Relaxed point defects in SbTe3O13H3 (R3m)

Each is one defect in a periodic cell, named by the atoms that it adds and removes. Nearby atoms may have rearranged, and its site needn't be the most stable one. Unless it was free, the lattice is the bulk crystal's, which may come from another functional.

One O vacancy (H12O51Sb4Te12, charge +2), loosely relaxed in r2SCAN:
79
Lattice="-7.1226 -4.1122 5.8581 0 8.2245 5.8581 -7.1226 4.1122 -5.8581" pbc="T T T"
O -5.753 3.309 -2.476
O -7.099 5.714 -2.495
O -8.489 3.349 -2.447
O -7.036 1.661 -0.994
O -9.264 5.318 -1.005
O -5.036 5.416 -1.016
H -6.263 2.131 -0.619
H -9.14 4.443 -0.586
H -5.837 5.837 -0.643
O -12.767 0.722 1.048
O -8.591 0.723 1.094
O -5.703 0.794 1.062
O -1.382 0.897 1.057
O -10.66 4.546 1.053
O -3.464 4.529 1.082
O -4.969 6.992 1.055
O -9.336 7.11 1.097
O -7.238 10.686 1.065
O -12.07 2.832 2.521
O -9.299 2.829 2.501
O -4.917 2.85 2.487
O -7.15 6.668 2.484
O -3.53 0.446 2.566
O -5.747 9.053 2.554
O -10.687 0.392 2.738
O -2.123 2.884 2.718
Te -12.463 1.006 2.85
O -8.57 9.076 2.769
Te -8.877 1.02 2.937
Te -5.328 1.033 2.908
Te -1.755 1.043 2.862
Te -10.669 4.096 2.897
Te -3.577 4.131 2.926
Te -8.927 7.189 2.941
Te -5.366 7.199 2.9
Te -7.142 10.299 2.872
Te -7.093 -2.069 2.977
Te -12.494 7.165 2.973
Te -1.795 7.224 2.973
O -5.703 -0.791 3.346
O -7.102 1.633 3.315
O -12.076 5.32 3.325
O -9.268 5.338 3.311
O -5.005 5.356 3.296
O -3.599 7.782 3.342
O -8.457 -0.784 3.408
O -2.228 5.4 3.395
O -10.702 7.706 3.417
O -4.993 1.244 4.793
O -9.193 1.252 4.824
O -10.669 3.705 4.785
O -3.621 3.749 4.815
O -8.565 7.33 4.829
O -5.712 7.377 4.788
O -7.065 -2.418 4.857
O -12.817 7.299 4.852
O -1.509 7.416 4.854
H -7.898 0.481 5.647
H -6.26 0.487 5.612
H -10.69 5.169 5.605
H -3.604 5.241 5.632
H -9.88 6.593 5.647
H -4.429 6.658 5.604
H -7.077 -0.938 5.654
H -11.52 6.586 5.653
H -2.786 6.662 5.652
Sb -0.005 8.214 5.845
Sb -10.561 2.105 5.941
Sb -3.666 2.146 5.944
Sb -7.144 8.087 5.947
O -7.072 0.016 5.979
O -10.695 6.107 5.977
O -3.616 6.188 5.971
O -5.108 2.9 6.971
O -9.186 2.971 6.971
O -7.089 6.46 6.975
O -7.153 2.476 8.521
O -8.529 4.946 8.532
O -5.703 4.9 8.53

One H vacancy (H11O52Sb4Te12, charge -1), loosely relaxed in r2SCAN:
79
Lattice="-7.1226 -4.1122 5.8581 0 8.2245 5.8581 -7.1226 4.1122 -5.8581" pbc="T T T"
Te -7.127 2.06 -2.924
O -7.126 5.718 -2.58
O -8.508 3.317 -2.49
O -5.745 3.316 -2.498
O -9.194 5.374 -1.071
O -5.06 5.367 -1.071
O -7.122 1.68 -1.033
H -7.12 3.2 -0.254
H -7.944 4.626 -0.302
H -6.291 4.627 -0.308
Sb -7.125 0.002 0.046
Sb -10.658 6.189 0.005
Sb -3.582 6.179 0.001
Sb -7.127 12.303 0.005
O -7.118 4.159 0.054
O -12.8 0.764 1.056
O -8.554 0.826 1.097
O -5.686 0.818 1.098
O -1.46 0.757 1.057
O -10.625 4.533 1.055
O -3.648 4.53 1.058
O -9.235 7.014 1.085
O -5.013 7.006 1.082
O -7.132 10.658 1.084
O -10.687 0.426 2.547
O -12.059 2.85 2.521
O -9.273 2.875 2.548
O -2.187 2.851 2.51
O -3.564 0.425 2.568
O -4.972 2.867 2.565
O -7.126 6.61 2.588
O -8.533 9.04 2.596
O -5.724 9.037 2.586
Te -7.124 -2.05 2.947
Te -12.46 1.029 2.888
Te -8.903 1.028 2.949
Te -5.347 1.026 2.947
Te -1.789 1.03 2.89
Te -10.682 4.108 2.889
Te -3.566 4.109 2.885
Te -8.907 7.199 2.935
Te -5.344 7.199 2.927
O -12.077 5.368 3.28
O -2.172 5.366 3.273
O -8.522 -0.809 3.351
O -5.735 -0.802 3.382
O -7.122 1.613 3.352
O -9.304 5.374 3.361
O -4.941 5.374 3.366
O -10.688 7.765 3.368
O -3.563 7.761 3.364
O -7.128 -2.514 4.785
O -9.314 1.264 4.767
O -4.948 1.261 4.784
O -10.737 3.754 4.788
O -3.509 3.753 4.785
O -12.811 7.332 4.787
O -1.442 7.332 4.783
O -8.575 7.387 4.825
O -5.676 7.392 4.819
H -10.713 5.192 5.55
H -3.546 5.207 5.55
H -2.72 6.637 5.55
H -11.539 6.624 5.556
H -9.892 6.623 5.605
H -4.37 6.636 5.593
H -7.059 -0.928 5.949
O -10.721 6.142 5.913
O -3.54 6.157 5.907
H -6.268 0.376 5.969
O -6.979 -0.092 6.433
O -9.309 2.947 6.916
O -4.949 2.942 6.914
O -7.112 6.571 6.955
O -7.124 2.527 8.369
O -8.53 4.927 8.42
O -5.71 4.932 8.426
Te -8.903 3.089 8.742
Te -5.347 3.091 8.747

One Te vacancy (H12O52Sb4Te11, charge -6), loosely relaxed in r2SCAN:
79
Lattice="-7.1226 -4.1122 5.8581 0 8.2245 5.8581 -7.1226 4.1122 -5.8581" pbc="T T T"
Te -7.116 2.061 -2.883
Te -8.909 5.122 -2.878
O -5.773 3.318 -2.546
O -7.115 5.634 -2.502
O -8.55 3.282 -2.433
O -6.996 1.649 -1.053
O -9.183 5.399 -0.985
O -5.092 5.371 -0.988
H -6.094 4.698 -0.381
H -6.981 3.197 -0.228
H -7.804 4.594 -0.211
Sb -0.037 -0.007 0.042
O -6.954 4.155 0.067
Sb -7.16 0.002 0.181
O -8.658 0.765 0.888
O -10.836 4.582 1.05
O -5.532 0.714 1.078
O -1.525 0.73 1.13
O -12.952 0.932 1.056
O -3.56 4.527 1.118
O -4.901 7.008 1.094
O -9.27 7.08 1.094
O -7.199 10.674 1.117
O -7.075 6.653 2.448
O -10.732 0.493 2.528
O -9.348 2.84 2.467
O -5.714 9.034 2.505
O -4.886 2.869 2.553
O -2.11 2.871 2.636
O -8.514 9.022 2.643
O -3.575 0.48 2.71
O -12.249 2.968 2.696
Te -7.132 -1.991 2.947
Te -12.376 1.049 2.871
Te -10.624 4.003 2.85
Te -3.549 4.098 2.931
Te -8.868 7.167 2.948
Te -5.316 7.219 2.915
Te -5.451 1.023 2.974
Te -12.42 7.188 3.007
O -8.489 -0.86 3.16
O -9.249 5.355 3.225
O -7.106 1.589 3.265
O -3.524 7.764 3.345
O -5.628 -0.862 3.439
O -11.941 5.386 3.384
O -4.925 5.392 3.364
O -2.166 5.353 3.388
O -10.636 7.773 3.449
O -9.351 1.222 4.739
O -7.247 -2.532 4.815
O -4.978 1.345 4.834
O -3.551 3.795 4.844
O -8.406 7.188 4.765
O -1.475 7.328 4.833
O -5.657 7.429 4.788
O -10.673 3.768 4.85
O -12.801 7.299 4.895
H -8.58 0.82 5.238
H -10.609 4.973 5.463
H -4.54 6.761 5.503
H -3.677 5.306 5.57
H -9.748 6.487 5.617
H -2.847 6.712 5.56
H -7.294 -0.811 5.71
H -6.53 0.536 5.719
H -11.369 6.503 5.67
Sb -10.64 2.027 5.827
Sb -3.577 2.099 5.907
O -10.562 5.982 5.922
O -3.689 6.262 5.893
O -7.327 0.097 6.065
O -6.843 6.46 6.917
O -9.212 2.797 6.967
O -4.947 3.007 7.009
O -8.409 4.801 8.347
O -7.064 2.402 8.525
O -5.699 4.901 8.614
Te -8.85 3.051 8.778

One Te vacancy (H12O52Sb4Te11, charge -5, atomic moments summing to 0.9 μB), loosely relaxed in r2SCAN:
79
Lattice="-7.1226 -4.1122 5.8581 0 8.2245 5.8581 -7.1226 4.1122 -5.8581" pbc="T T T"
Te -7.164 2.062 -2.864
Te -8.94 5.122 -2.887
O -5.827 3.302 -2.471
O -7.142 5.63 -2.491
O -8.595 3.281 -2.428
O -7.153 1.605 -0.998
O -9.204 5.395 -0.996
O -5.097 5.375 -0.987
H -6.106 4.726 -0.36
H -7.004 3.243 -0.176
H -7.821 4.639 -0.21
Sb -0.055 0.022 0.036
Sb -7.06 -0.089 0.13
O -6.974 4.203 0.091
O -12.986 0.966 1.049
O -8.597 0.382 1.136
O -1.551 0.742 1.12
O -5.552 0.751 1.065
O -3.56 4.534 1.121
O -10.85 4.592 1.051
O -4.901 7.039 1.068
O -9.259 7.059 1.095
O -7.211 10.707 1.14
O -9.384 2.814 2.43
O -10.797 0.449 2.528
O -4.88 2.888 2.55
O -7.063 6.65 2.472
O -2.107 2.875 2.632
O -8.53 9.012 2.616
O -5.74 9.05 2.555
O -3.606 0.486 2.698
O -12.262 2.961 2.709
Te -10.634 4.001 2.839
Te -7.077 -2.012 2.897
O -8.449 -0.813 2.94
Te -12.424 1.045 2.876
Te -3.536 4.111 2.927
Te -8.864 7.149 2.943
Te -5.293 7.228 2.886
Te -5.467 1.064 2.976
Te -12.407 7.179 3.019
O -9.238 5.341 3.243
O -7.118 1.654 3.253
O -3.506 7.795 3.31
O -5.656 -0.83 3.436
O -11.95 5.376 3.4
O -4.903 5.412 3.356
O -2.151 5.369 3.38
O -10.624 7.744 3.475
O -9.358 1.185 4.743
O -7.302 -2.489 4.77
O -4.996 1.362 4.835
O -10.658 3.754 4.833
O -3.536 3.802 4.84
O -8.409 7.237 4.773
O -5.601 7.436 4.765
O -1.466 7.353 4.81
O -12.816 7.311 4.902
H -8.579 0.836 5.253
H -10.619 4.965 5.467
H -4.446 6.717 5.518
H -2.777 6.689 5.545
H -3.609 5.271 5.564
H -7.287 -0.779 5.701
H -6.529 0.576 5.713
H -11.403 6.479 5.69
H -9.784 6.48 5.666
Sb -10.628 2.019 5.832
Sb -3.584 2.106 5.904
O -10.592 5.96 5.94
O -3.612 6.231 5.891
O -7.339 0.136 6.034
O -9.198 2.81 6.949
O -6.705 6.4 6.878
O -4.928 3.025 7.025
O -8.377 4.817 8.309
O -7.054 2.424 8.512
O -5.644 4.91 8.668
Te -8.84 3.065 8.751

One Sb vacancy (H12O52Sb3Te12, charge -5), loosely relaxed in r2SCAN:
79
Lattice="-7.1226 -4.1122 5.8581 0 8.2245 5.8581 -7.1226 4.1122 -5.8581" pbc="T T T"
O -5.729 3.308 -2.462
O -7.123 5.729 -2.472
O -8.52 3.306 -2.447
O -7.117 1.695 -1.096
O -9.21 5.333 -1.1
O -5.034 5.327 -1.105
H -7.117 3.17 -0.408
H -7.946 4.603 -0.414
H -6.285 4.604 -0.42
O -7.116 4.126 -0.052
Sb -7.12 0.066 0.015
Sb -10.623 6.141 0.012
Sb -3.623 6.138 0.009
O -12.765 0.842 1.036
O -1.484 0.834 1.044
O -7.134 10.632 1.047
O -8.514 0.918 1.112
O -5.727 0.916 1.114
O -10.579 4.505 1.104
O -3.667 4.503 1.103
O -9.191 6.92 1.113
O -5.057 6.914 1.109
O -10.638 0.463 2.612
O -3.609 0.458 2.623
O -12.036 2.889 2.59
O -2.211 2.887 2.589
O -8.527 8.982 2.615
O -5.728 8.98 2.601
O -9.225 2.9 2.651
O -5.021 2.899 2.653
O -7.124 6.54 2.657
Te -12.502 1.006 2.787
Te -1.745 1.004 2.794
Te -7.126 10.326 2.799
Te -8.901 1.037 2.968
Te -5.345 1.037 2.972
Te -10.678 4.111 2.961
Te -3.568 4.111 2.961
Te -8.9 7.191 2.971
Te -5.347 7.192 2.966
O -8.516 -0.789 3.309
O -5.733 -0.787 3.318
O -12.072 5.353 3.294
O -2.175 5.354 3.291
O -10.674 7.768 3.316
O -3.574 7.772 3.304
O -7.123 1.597 3.441
O -9.307 5.371 3.442
O -4.938 5.372 3.44
O -7.129 -2.539 4.701
O -12.893 7.427 4.695
O -1.362 7.43 4.692
O -9.265 1.214 4.842
O -4.984 1.219 4.847
O -10.714 3.71 4.837
O -3.531 3.713 4.838
O -8.562 7.415 4.846
O -5.678 7.42 4.842
H -7.126 -1.731 5.314
H -12.193 7.03 5.309
H -2.064 7.028 5.305
H -7.898 0.227 5.819
H -6.35 0.223 5.825
H -10.874 5.379 5.811
H -3.362 5.386 5.806
H -10.106 6.722 5.824
H -4.135 6.728 5.813
O -7.126 -0.297 6.098
O -10.943 6.307 6.094
O -3.296 6.317 6.084
O -9.312 2.86 6.931
O -4.932 2.863 6.935
O -7.118 6.633 6.939
O -7.122 2.524 8.299
O -8.506 4.914 8.312
O -5.735 4.916 8.32
Te -8.898 3.089 8.76
Te -5.348 3.088 8.763
Te -7.122 6.163 8.769

One Sb vacancy (H12O52Sb3Te12, charge -4, atomic moments summing to 0.9 μB), loosely relaxed in r2SCAN:
79
Lattice="-7.1226 -4.1122 5.8581 0 8.2245 5.8581 -7.1226 4.1122 -5.8581" pbc="T T T"
Te -8.835 5.136 -2.921
Te -5.41 5.134 -2.929
O -8.523 3.294 -2.472
O -5.722 3.291 -2.482
O -7.121 5.696 -2.225
O -7.119 1.684 -1.14
O -9.28 5.242 -1.032
O -4.962 5.235 -1.038
H -7.107 2.99 -0.42
H -7.916 4.442 -0.275
H -6.289 4.443 -0.288
Sb -7.121 0.047 -0.025
O -7.102 3.94 0.031
Sb -10.684 6.137 0.031
Sb -3.561 6.132 0.03
O -8.535 0.92 1.036
O -5.708 0.918 1.038
O -7.135 10.616 1.005
O -10.711 4.496 1.116
O -3.533 4.493 1.116
O -9.223 6.903 1.092
O -5.026 6.894 1.088
O -13.119 0.922 1.182
O -1.129 0.921 1.189
O -10.716 0.534 2.461
O -3.528 0.534 2.467
O -9.273 2.903 2.58
O -4.971 2.903 2.581
O -7.126 6.539 2.597
O -8.533 8.976 2.588
O -5.724 8.973 2.572
O -12.104 2.884 2.666
O -2.141 2.887 2.67
Te -7.126 10.3 2.749
Te -8.925 1.049 2.885
Te -5.319 1.05 2.887
Te -8.901 7.177 2.94
Te -5.349 7.177 2.935
Te -10.713 4.117 2.974
Te -3.535 4.119 2.975
O -8.554 -0.776 3.227
O -5.69 -0.776 3.232
O -7.122 1.592 3.327
O -10.672 7.769 3.285
O -3.579 7.775 3.273
O -12.08 5.371 3.366
O -9.31 5.356 3.395
O -4.941 5.356 3.396
O -2.172 5.374 3.368
O -7.126 -2.441 4.694
O -12.862 7.512 4.726
O -1.393 7.519 4.724
O -9.276 1.212 4.76
O -4.969 1.214 4.762
O -10.688 3.691 4.838
O -3.561 3.695 4.84
O -8.556 7.395 4.809
O -5.688 7.4 4.805
H -7.124 -1.606 5.253
H -12.205 7.053 5.318
H -2.053 7.056 5.311
H -7.895 0.325 5.742
H -6.346 0.321 5.746
H -10.09 6.706 5.837
H -4.165 6.709 5.823
H -10.898 5.391 5.889
H -3.352 5.397 5.885
O -7.123 -0.194 6.03
O -10.937 6.331 6.135
O -3.318 6.338 6.128
O -9.253 2.841 6.946
O -4.993 2.84 6.95
O -7.119 6.627 6.913
O -8.501 4.92 8.321
O -5.742 4.921 8.325
O -7.125 2.511 8.38
Te -7.122 6.178 8.744
Te -8.894 3.104 8.793
Te -5.356 3.102 8.793

One interstitial H atom (H13O52Sb4Te12, charge +1), loosely relaxed in r2SCAN:
81
Lattice="-7.1226 -4.1122 5.8581 0 8.2245 5.8581 -7.1226 4.1122 -5.8581" pbc="T T T"
O -8.497 3.302 -2.553
O -5.715 3.32 -2.547
O -7.112 5.708 -2.513
O -7.104 1.672 -1.089
O -9.24 5.311 -1.076
O -5.043 5.29 -1.063
H -7.179 3.118 -0.28
H -8.011 4.546 -0.277
H -6.372 4.542 -0.254
Sb -3.6 6.121 -0.064
Sb -14.193 0.035 0.038
Sb -7.093 0.005 -0.007
Sb -10.671 6.163 0.007
O -7.191 4.066 0.073
O -8.545 0.812 1.037
O -12.773 0.908 1.048
O -9.221 6.972 1.049
O -5.681 0.85 1.056
O -1.394 0.858 1.066
O -10.698 4.51 1.067
O -3.476 4.55 1.074
O -4.901 7.03 1.058
O -7.051 10.699 1.054
O -3.547 0.463 2.524
O -9.264 2.859 2.525
O -4.948 2.892 2.542
O -7.068 6.608 2.523
O -8.469 9.024 2.505
O -5.67 9.043 2.546
O -10.676 0.451 2.558
O -12.072 2.888 2.648
O -2.137 2.877 2.566
Te -12.458 1.039 2.895
Te -8.886 1.02 2.872
Te -5.325 1.048 2.891
Te -1.764 1.026 2.899
Te -10.642 4.121 2.905
Te -3.536 4.112 2.91
Te -12.404 7.212 2.916
Te -8.852 7.192 2.878
Te -5.301 7.211 2.892
Te -7.092 10.284 2.885
Te -1.709 7.203 3.031
O -8.496 -0.818 3.297
O -5.71 -0.786 3.333
O -7.113 1.595 3.334
O -9.242 5.363 3.328
O -4.894 5.391 3.34
O -2.126 5.381 3.303
O -10.627 7.785 3.325
O -3.496 7.785 3.29
O -12.003 5.391 3.391
O -7.129 -2.445 4.763
O -9.227 1.211 4.771
O -5 1.241 4.779
O -10.573 3.725 4.81
O -3.533 3.742 4.797
O -12.751 7.434 4.798
O -8.52 7.38 4.766
O -5.622 7.408 4.779
O -1.423 7.402 4.874
H -7.105 -0.974 5.568
H -7.93 0.443 5.573
H -6.284 0.454 5.57
H -3.593 5.185 5.601
H -10.711 5.324 5.596
H -4.419 6.624 5.594
H -9.852 6.722 5.557
H -11.508 6.752 5.581
H -2.782 6.61 5.719
O -7.105 -0.024 5.91
O -10.68 6.268 5.922
O -3.618 6.129 5.971
H -8.74 3.592 6.421
O -9.157 2.849 6.898
O -4.98 2.875 6.93
O -7.077 6.56 6.897
O -8.449 4.876 8.341
O -5.677 4.929 8.406
O -7.081 2.495 8.464
Te -7.077 6.18 8.742

One interstitial Te atom (H12O52Sb4Te13, charge +4), loosely relaxed in r2SCAN:
81
Lattice="-7.1226 -4.1122 5.8581 0 8.2245 5.8581 -7.1226 4.1122 -5.8581" pbc="T T T"
Te -7.127 2.132 -2.98
Te -5.361 5.156 -2.932
O -7.115 5.865 -2.583
O -8.461 3.405 -2.421
O -5.78 3.351 -2.417
O -9.247 5.416 -1.073
O -4.998 5.428 -1.098
O -7.131 1.646 -1.001
H -8.967 4.61 -0.601
H -7.097 2.415 -0.392
H -6.365 4.329 0.597
O -7.145 3.82 0.927
O -1.431 0.834 1
O -3.612 4.536 1.032
O -10.611 4.587 1.016
O -4.97 7.105 1.035
O -12.816 0.751 1.106
O -8.539 0.758 1.084
O -5.672 0.807 1.084
O -9.293 7.152 1.063
O -7.211 10.686 1.059
O -11.9 2.796 2.382
O -10.716 0.367 2.54
O -9.109 2.917 2.541
O -2.246 2.853 2.518
O -7.115 6.634 2.51
O -3.483 0.427 2.552
O -5.073 2.923 2.6
O -5.741 9.104 2.607
O -8.549 9.118 2.705
Te -1.704 1.074 2.81
Te -7.196 3.758 2.833
Te -8.975 0.892 2.897
Te -5.233 0.953 2.9
Te -10.719 4.169 2.856
Te -3.53 4.187 2.877
Te -8.893 7.266 2.9
Te -5.324 7.276 2.87
O -7.111 1.73 3.194
O -9.161 5.32 3.174
O -5.047 5.356 3.208
O -12.111 5.349 3.276
O -2.169 5.399 3.323
O -8.427 -0.808 3.421
O -5.754 -0.766 3.421
O -10.67 7.644 3.425
O -3.557 7.758 3.356
O -9.203 1.282 4.742
O -10.596 3.759 4.713
O -3.587 3.782 4.749
O -7.075 -2.441 4.817
O -4.999 1.293 4.766
O -12.796 7.329 4.81
O -8.518 7.323 4.792
O -5.668 7.389 4.766
O -1.433 7.411 4.758
H -7.101 -1.007 5.634
H -10.684 5.224 5.627
H -11.518 6.634 5.643
H -9.883 6.643 5.65
H -4.294 6.73 5.617
H -2.651 6.742 5.579
H -7.917 0.418 5.681
H -6.288 0.415 5.683
H -3.472 5.328 5.659
Sb -10.688 2.107 5.84
Sb -14.226 8.207 5.842
Sb -3.618 2.193 5.902
Sb -7.093 8.105 5.911
O -7.104 -0.062 6.002
O -10.694 6.161 5.983
O -3.471 6.277 5.962
O -9.242 2.901 6.894
O -5.05 2.958 6.931
O -7.036 6.498 6.964
O -7.123 2.531 8.386
O -8.513 4.95 8.405
O -5.63 4.948 8.501
Te -8.893 3.118 8.736
Te -5.358 3.092 8.789
Te -7.078 6.126 8.801

One interstitial Sb atom (H12O52Sb5Te12, charge +3), loosely relaxed in r2SCAN:
81
Lattice="-7.1226 -4.1122 5.8581 0 8.2245 5.8581 -7.1226 4.1122 -5.8581" pbc="T T T"
Sb -7.119 4.114 -5.846
Te -5.404 5.104 -2.939
O -8.548 3.289 -2.593
O -5.757 3.292 -2.504
O -7.151 5.703 -2.504
O -7.199 1.666 -1.097
O -9.281 5.27 -1.099
O -5.055 5.304 -1.053
H -7.246 3.087 -0.291
H -8.072 4.518 -0.29
H -6.445 4.503 -0.192
Sb -7.115 0.024 -0.016
Sb -10.659 6.163 -0.016
O -7.27 4.027 0.089
Sb -3.712 6.082 0.09
O -8.611 0.828 1.031
O -1.417 0.863 1.036
O -10.711 4.463 1.03
O -7.083 10.676 1.035
O -12.794 0.838 1.067
O -5.796 0.954 1.092
O -3.576 4.45 1.082
O -9.194 6.84 1.092
O -5.057 7.015 1.081
O -3.584 0.465 2.47
O -8.512 9.001 2.471
O -10.705 0.45 2.628
O -12.086 2.842 2.631
O -2.172 2.857 2.564
O -5.733 9.026 2.565
O -9.19 2.919 2.743
O -5.014 2.919 2.667
O -7.101 6.537 2.665
Te -8.92 0.916 2.852
Te -1.799 1.012 2.872
Te -5.324 1.056 2.902
Te -10.789 4.154 2.852
Te -8.87 7.198 2.902
Te -7.145 10.272 2.872
Te -3.539 4.109 2.953
Te -5.333 7.216 2.953
O -5.771 -0.754 3.326
O -2.132 5.378 3.257
O -10.661 7.717 3.327
O -3.53 7.797 3.256
O -8.522 -0.833 3.401
O -7.178 1.638 3.391
O -9.293 5.301 3.392
O -12.104 5.374 3.401
O -4.894 5.398 3.38
Sb -8.321 3.42 4.699
O -7.075 -2.455 4.764
O -5.024 1.229 4.796
O -9.166 1.431 4.809
O -10.466 3.686 4.811
O -3.492 3.756 4.838
O -12.789 7.437 4.763
O -8.57 7.372 4.795
O -5.617 7.434 4.837
O -1.423 7.403 4.771
H -6.921 -1.177 5.564
H -6.126 0.293 5.623
H -2.674 6.684 5.625
H -11.601 6.923 5.568
H -9.933 6.882 5.623
H -3.492 5.263 5.666
H -4.313 6.682 5.664
H -7.734 0.201 5.884
H -10.811 5.529 5.87
O -6.877 -0.251 6.028
O -3.487 6.213 5.989
O -10.777 6.497 6.026
O -9.255 2.882 6.843
O -4.972 2.839 6.921
O -7.151 6.609 6.919
O -7.107 2.53 8.333
O -8.486 4.917 8.333
O -5.673 4.95 8.35
Te -5.334 3.117 8.744
Te -7.09 6.159 8.743
Te -8.875 3.1 8.765

O in place of one H atom (H11O53Sb4Te12, charge +1, atomic moments summing to 1.7 μB), loosely relaxed in r2SCAN:
80
Lattice="-7.1226 -4.1122 5.8581 0 8.2245 5.8581 -7.1226 4.1122 -5.8581" pbc="T T T"
Te -7.14 2.054 -2.907
O -7.143 5.748 -2.573
O -8.517 3.335 -2.491
O -5.76 3.325 -2.537
O -9.232 5.381 -1.061
O -5.055 5.365 -1.086
O -7.127 1.71 -1.025
H -7.93 4.633 -0.254
H -6.283 4.642 -0.289
H -7.11 3.216 -0.227
Sb -7.147 0.014 -0.015
Sb -3.594 6.185 -0.005
O -7.102 4.171 0.084
Sb -10.594 6.26 0.063
Sb -7.16 12.214 0.061
O -12.869 0.81 1.046
O -5.677 0.805 1.021
O -10.69 4.568 1.048
O -8.535 0.822 1.099
O -1.474 0.768 1.065
O -3.631 4.524 1.052
O -5.023 7.008 1.066
O -9.193 7.086 1.093
O -7.172 10.586 1.092
O -10.707 0.443 2.511
O -12.08 2.864 2.5
O -9.293 2.886 2.519
O -2.214 2.85 2.508
O -3.601 0.431 2.625
O -4.997 2.866 2.596
O -7.14 6.617 2.596
O -5.738 9.042 2.59
O -8.562 9.056 2.663
Te -5.385 1.034 2.836
Te -12.479 1.038 2.886
Te -8.935 1.046 2.924
Te -1.802 1.036 2.908
Te -10.698 4.122 2.888
Te -3.582 4.126 2.886
Te -5.357 7.204 2.905
Te -8.913 7.212 2.953
O -8.518 -0.8 3.35
O -12.112 5.366 3.29
O -9.322 5.383 3.329
O -2.169 5.361 3.292
O -5.781 -0.777 3.383
O -7.128 1.599 3.358
O -4.953 5.375 3.356
O -10.71 7.765 3.363
O -3.571 7.766 3.352
O -7.155 -2.499 4.797
O -9.314 1.26 4.754
O -4.97 1.277 4.796
O -3.555 3.748 4.781
O -10.736 3.751 4.775
O -12.839 7.362 4.796
O -8.608 7.38 4.833
O -5.692 7.4 4.788
O -1.462 7.373 4.779
H -6.963 -1.725 5.364
H -5.593 0.789 5.37
H -10.725 5.177 5.57
H -3.605 5.249 5.58
H -11.541 6.608 5.602
H -9.904 6.607 5.633
H -4.431 6.672 5.579
H -2.785 6.668 5.579
O -10.728 6.122 5.942
O -3.606 6.196 5.922
O -6.708 -0.227 6.38
O -7.726 0.314 6.788
O -9.296 2.933 6.909
O -4.968 2.94 6.921
O -7.101 6.567 6.876
O -7.137 2.544 8.366
O -8.541 4.946 8.456
O -5.737 4.956 8.474
Te -8.926 3.09 8.742
Te -7.151 6.201 8.692
Te -5.36 3.095 8.764

O in place of one H atom (H11O53Sb4Te12, charge +3), loosely relaxed in r2SCAN:
80
Lattice="-7.1226 -4.1122 5.8581 0 8.2245 5.8581 -7.1226 4.1122 -5.8581" pbc="T T T"
O -7.11 5.743 -2.593
O -8.492 3.306 -2.521
O -5.744 3.31 -2.458
O -9.205 5.343 -1.085
O -5.049 5.369 -1.061
O -7.139 1.676 -1.011
H -7.138 3.153 -0.199
H -7.966 4.568 -0.241
H -6.334 4.579 -0.219
Sb -3.688 6.256 0.045
O -7.149 4.106 0.123
Sb -10.526 6.221 0.07
Sb -7.08 12.158 0.076
O -1.415 0.743 1.041
O -5.683 0.823 1.031
O -10.589 4.521 1.043
O -3.553 4.537 1.036
O -12.749 0.68 1.07
O -8.539 0.79 1.081
O -9.11 7.018 1.101
O -5.088 7.026 1.119
O -7.093 10.526 1.101
O -2.173 2.827 2.444
O -12.03 2.812 2.452
O -3.563 0.407 2.646
O -9.257 2.86 2.62
O -4.948 2.861 2.558
O -8.518 9.015 2.646
O -10.647 0.394 2.673
O -7.106 6.558 2.685
O -5.686 9.018 2.684
Te -5.335 1.014 2.835
Te -12.46 1.008 2.904
Te -8.873 1.023 2.885
Te -1.756 1.012 2.888
Te -10.705 4.111 2.881
Te -3.519 4.103 2.904
Te -8.883 7.174 2.966
Te -5.331 7.172 2.986
Te -7.107 10.251 2.966
O -12.14 5.331 3.22
O -2.083 5.332 3.218
O -10.681 7.734 3.343
O -5.73 -0.788 3.375
O -7.099 1.599 3.384
O -4.897 5.339 3.356
O -9.332 5.353 3.378
O -3.537 7.728 3.394
O -8.455 -0.774 3.466
O -9.265 1.335 4.809
O -5.021 1.372 4.823
O -3.455 3.724 4.784
O -10.784 3.752 4.777
O -12.801 7.329 4.769
O -1.392 7.311 4.789
O -8.592 7.366 4.847
O -7.199 -2.5 4.853
O -5.642 7.337 4.861
H -5.757 1.947 5.113
H -8.024 -2.105 5.198
H -10.703 5.238 5.624
H -3.508 5.196 5.625
H -2.697 6.615 5.623
H -11.505 6.657 5.612
H -9.866 6.644 5.659
H -4.337 6.611 5.672
Sb -7.113 8.199 5.848
O -7.309 0.064 5.966
O -3.506 6.137 5.981
O -10.7 6.176 5.977
O -8.258 0.706 6.249
O -4.913 2.947 6.89
O -9.324 2.965 6.912
O -7.134 6.562 6.921
O -7.115 2.579 8.271
O -8.538 4.961 8.484
O -5.691 4.955 8.532
Te -5.329 3.079 8.737
Te -7.102 6.186 8.729
Te -8.892 3.093 8.765
